Relaxed structures from a DFT study of Ge on Ga's site next to interstitial N in GaN (P63mc)

They can include metastable forms, forms that only their symmetry keeps from distorting, and reference structures, such as a clean host or a free molecule. Many lattices were held, and may come from another functional. Learned potentials proposed many of the starting structures, and made any amorphous part.

A supercell with the defect (35 Ga, 1 Ge and 37 N atoms), relaxed in r2SCAN:
73
Lattice="-7.9599 2.7574 5.1846 7.9599 -2.7574 5.1846 4.7759 8.2721 5.1846" pbc="T T T"
N -0.057 1.938 1.948
Ga -1.592 0.926 2.582
Ga 1.517 1.118 2.715
N -1.581 0.915 4.538
N 4.776 0.928 4.543
N 6.388 -1.838 4.56
N -3.186 3.672 4.556
N -0.015 3.71 4.555
N 3.208 3.711 4.57
N 1.593 1.045 4.653
Ga 4.787 -0.911 5.169
Ga -3.165 1.838 5.175
Ga 6.364 1.842 5.193
Ga -0.027 1.879 5.224
Ga 3.215 1.875 5.224
Ga -1.603 4.613 5.199
Ga 1.594 4.591 5.206
Ga 4.795 4.631 5.208
Ga 3.188 7.362 5.19
N 6.849 7.074 6.712
N 4.788 -0.9 7.113
N -3.047 1.829 7.12
N 6.339 1.886 7.14
N 8.03 4.482 7.13
N -0.04 7.335 7.103
N 3.071 7.365 7.124
N 0.028 1.854 7.164
N 3.211 1.851 7.165
N -4.794 4.577 7.156
N -1.605 4.595 7.15
N 1.584 4.588 7.155
N 4.754 4.635 7.157
Ga 1.616 0.901 7.69
Ga 8.185 6.307 7.735
N 5.988 7.575 7.742
Ga -1.517 0.911 7.803
Ga 4.786 0.925 7.787
Ga 7.926 0.988 7.785
Ga 9.601 3.614 7.797
Ga -3.194 3.652 7.777
Ga -0.008 3.682 7.794
Ga 3.178 3.674 7.801
Ga 6.361 3.721 7.778
Ga -4.765 6.417 7.804
Ga -1.607 6.428 7.788
Ga 1.527 6.431 7.775
Ga 4.561 6.413 7.9
N 0.036 9.17 9.597
N 1.585 0.854 9.691
N 0.001 3.674 9.741
N 6.352 3.687 9.727
N 9.577 3.662 9.738
N -1.598 6.443 9.741
N 1.572 6.426 9.726
N 8.008 6.411 9.673
N -3.126 9.236 9.687
N 3.164 3.635 9.75
N 4.669 6.379 9.839
Ga 6.347 7.368 10.115
Ge -1.504 10.062 10.194
Ga 7.962 4.583 10.344
Ga 0.001 1.839 10.382
Ga 3.171 1.799 10.391
Ga 1.592 4.589 10.381
Ga 4.75 4.559 10.407
Ga -0.005 7.338 10.371
Ga 3.138 7.362 10.411
N 6.382 7.351 12.21
N 1.613 4.559 12.331
N 4.768 4.574 12.349
N 3.188 7.353 12.352
Ga 7.968 6.431 12.829
Ga 4.808 6.439 12.871

A supercell with the defect (35 Ga, 1 Ge and 37 N atoms), relaxed in HSE06:
73
Lattice="-7.9599 2.7574 5.1846 7.9599 -2.7574 5.1846 4.7759 8.2721 5.1846" pbc="T T T"
N -0.057 1.937 1.951
Ga -1.594 0.926 2.582
Ga 1.516 1.112 2.713
N -1.582 0.915 4.54
N 4.775 0.928 4.544
N 6.388 -1.838 4.56
N -3.186 3.672 4.556
N -0.014 3.709 4.557
N 3.208 3.71 4.571
N 1.592 1.041 4.652
Ga 4.785 -0.911 5.168
Ga -3.165 1.838 5.176
Ga 6.364 1.841 5.192
Ga -0.026 1.878 5.223
Ga 3.212 1.874 5.222
Ga -1.602 4.612 5.197
Ga 1.594 4.592 5.206
Ga 4.795 4.629 5.208
Ga 3.188 7.363 5.191
N 6.847 7.076 6.706
N 4.786 -0.9 7.112
N -3.049 1.829 7.122
N 6.34 1.884 7.141
N 8.029 4.484 7.131
N -0.038 7.336 7.103
N 3.072 7.364 7.127
N 0.027 1.853 7.164
N 3.209 1.851 7.165
N -4.795 4.578 7.158
N -1.604 4.596 7.15
N 1.584 4.589 7.156
N 4.754 4.635 7.159
Ga 1.615 0.902 7.692
Ga 8.178 6.311 7.729
N 5.987 7.576 7.723
Ga -1.519 0.912 7.801
Ga 4.785 0.925 7.785
Ga 7.927 0.985 7.785
Ga 9.599 3.617 7.795
Ga -3.194 3.653 7.777
Ga -0.008 3.682 7.793
Ga 3.177 3.674 7.8
Ga 6.362 3.719 7.778
Ga -4.766 6.419 7.803
Ga -1.606 6.429 7.786
Ga 1.529 6.431 7.774
Ga 4.568 6.417 7.898
N 0.033 9.171 9.599
N 1.587 0.85 9.695
N 0.001 3.673 9.741
N 6.353 3.687 9.728
N 9.577 3.663 9.738
N -1.597 6.443 9.741
N 1.572 6.426 9.728
N 8.005 6.413 9.671
N -3.122 9.236 9.692
N 3.164 3.636 9.751
N 4.673 6.382 9.838
Ga 6.347 7.368 10.123
Ge -1.502 10.061 10.193
Ga 7.961 4.585 10.342
Ga 0 1.838 10.384
Ga 3.173 1.8 10.392
Ga 1.591 4.589 10.381
Ga 4.751 4.561 10.405
Ga -0.005 7.336 10.371
Ga 3.14 7.361 10.41
N 6.382 7.351 12.222
N 1.612 4.561 12.332
N 4.768 4.575 12.349
N 3.189 7.353 12.352
Ga 7.969 6.43 12.832
Ga 4.807 6.438 12.874

A supercell with the defect (35 Ga, 1 Ge and 37 N atoms), relaxed in PBEsol:
73
Lattice="-7.9599 2.7574 5.1846 7.9599 -2.7574 5.1846 4.7759 8.2721 5.1846" pbc="T T T"
N -0.061 1.941 1.949
Ga -1.595 0.928 2.583
Ga 1.513 1.121 2.714
N -1.579 0.915 4.538
N 4.775 0.928 4.543
N 6.388 -1.837 4.56
N -3.185 3.673 4.555
N -0.015 3.711 4.555
N 3.208 3.71 4.57
N 1.592 1.045 4.652
Ga 4.786 -0.911 5.169
Ga -3.162 1.838 5.175
Ga 6.363 1.841 5.192
Ga -0.027 1.88 5.225
Ga 3.213 1.875 5.224
Ga -1.603 4.614 5.198
Ga 1.594 4.59 5.207
Ga 4.795 4.63 5.209
Ga 3.187 7.362 5.19
N 6.851 7.073 6.722
N 4.786 -0.899 7.112
N -3.043 1.829 7.12
N 6.338 1.888 7.14
N 8.031 4.478 7.129
N -1.606 4.595 7.15
N -0.042 7.335 7.102
N 3.067 7.368 7.125
N 0.03 1.854 7.164
N 3.211 1.852 7.165
N -4.796 4.574 7.156
N 1.584 4.589 7.155
N 4.754 4.639 7.157
Ga 1.616 0.901 7.692
Ga 8.194 6.302 7.732
N 5.985 7.577 7.729
Ga -1.514 0.911 7.803
Ga 4.785 0.926 7.786
Ga 7.925 0.99 7.786
Ga 9.602 3.612 7.797
Ga -3.195 3.652 7.777
Ga -0.008 3.683 7.794
Ga 3.178 3.676 7.801
Ga 6.36 3.723 7.778
Ga -4.766 6.416 7.804
Ga -1.608 6.428 7.787
Ga 1.525 6.431 7.774
Ga 4.557 6.417 7.9
N 0.044 9.165 9.598
N 1.585 0.858 9.692
N 0 3.674 9.741
N 6.352 3.688 9.727
N 9.576 3.661 9.738
N -1.599 6.442 9.74
N 1.573 6.425 9.726
N 8.008 6.41 9.669
N -3.13 9.235 9.688
N 3.165 3.635 9.75
N 4.67 6.381 9.838
Ga 6.348 7.368 10.114
Ge -1.499 10.059 10.196
Ga 7.961 4.583 10.343
Ga 0 1.84 10.384
Ga 3.172 1.798 10.392
Ga 1.592 4.588 10.382
Ga 4.75 4.56 10.407
Ga -0.005 7.334 10.371
Ga 3.138 7.362 10.411
N 6.383 7.351 12.213
N 1.613 4.557 12.331
N 4.766 4.574 12.349
N 3.188 7.353 12.352
Ga 7.969 6.43 12.831
Ga 4.808 6.438 12.873

A supercell with the defect (35 Ga, 1 Ge and 37 N atoms), relaxed in RPBE:
73
Lattice="-7.9599 2.7574 5.1846 7.9599 -2.7574 5.1846 4.7759 8.2721 5.1846" pbc="T T T"
N -0.06 1.942 1.947
Ga -1.591 0.926 2.582
Ga 1.515 1.125 2.715
N -1.58 0.914 4.537
N 4.775 0.928 4.542
N 6.388 -1.837 4.561
N -3.185 3.672 4.556
N -0.016 3.711 4.555
N 3.209 3.711 4.571
N 1.594 1.047 4.657
Ga 4.787 -0.91 5.17
Ga -3.166 1.837 5.175
Ga 6.364 1.842 5.192
Ga -0.03 1.88 5.225
Ga 3.217 1.876 5.226
Ga -1.604 4.614 5.199
Ga 1.594 4.589 5.208
Ga 4.795 4.633 5.207
Ga 3.188 7.361 5.188
N 6.85 7.071 6.719
N 4.788 -0.898 7.113
N -3.042 1.829 7.12
N 6.338 1.889 7.14
N 8.031 4.477 7.131
N -0.043 7.334 7.101
N 3.067 7.367 7.122
N 0.031 1.855 7.165
N 3.213 1.852 7.167
N -4.794 4.573 7.154
N -1.606 4.595 7.151
N 1.584 4.588 7.156
N 4.754 4.638 7.156
Ga 1.618 0.9 7.687
Ga 8.195 6.302 7.738
N 5.986 7.577 7.741
Ga -1.513 0.91 7.805
Ga 4.787 0.925 7.788
Ga 7.924 0.992 7.785
Ga 9.604 3.61 7.798
Ga -3.195 3.651 7.776
Ga -0.009 3.684 7.794
Ga 3.178 3.675 7.802
Ga 6.359 3.725 7.778
Ga -4.765 6.414 7.805
Ga -1.608 6.428 7.789
Ga 1.524 6.431 7.775
Ga 4.554 6.413 7.901
N 0.04 9.167 9.593
N 1.583 0.856 9.689
N 0.001 3.675 9.741
N 6.351 3.688 9.727
N 9.577 3.66 9.739
N -1.599 6.443 9.741
N 1.571 6.426 9.726
N 8.009 6.41 9.674
N -3.129 9.237 9.685
N 3.163 3.633 9.751
N 4.668 6.378 9.843
Ga 6.347 7.368 10.109
Ge -1.503 10.061 10.193
Ga 7.961 4.582 10.342
Ga 0.003 1.84 10.382
Ga 3.17 1.796 10.391
Ga 1.592 4.589 10.381
Ga 4.749 4.556 10.409
Ga -0.007 7.339 10.373
Ga 3.135 7.363 10.412
N 6.383 7.351 12.203
N 1.614 4.555 12.331
N 4.767 4.573 12.351
N 3.188 7.354 12.354
Ga 7.968 6.431 12.824
Ga 4.81 6.439 12.868
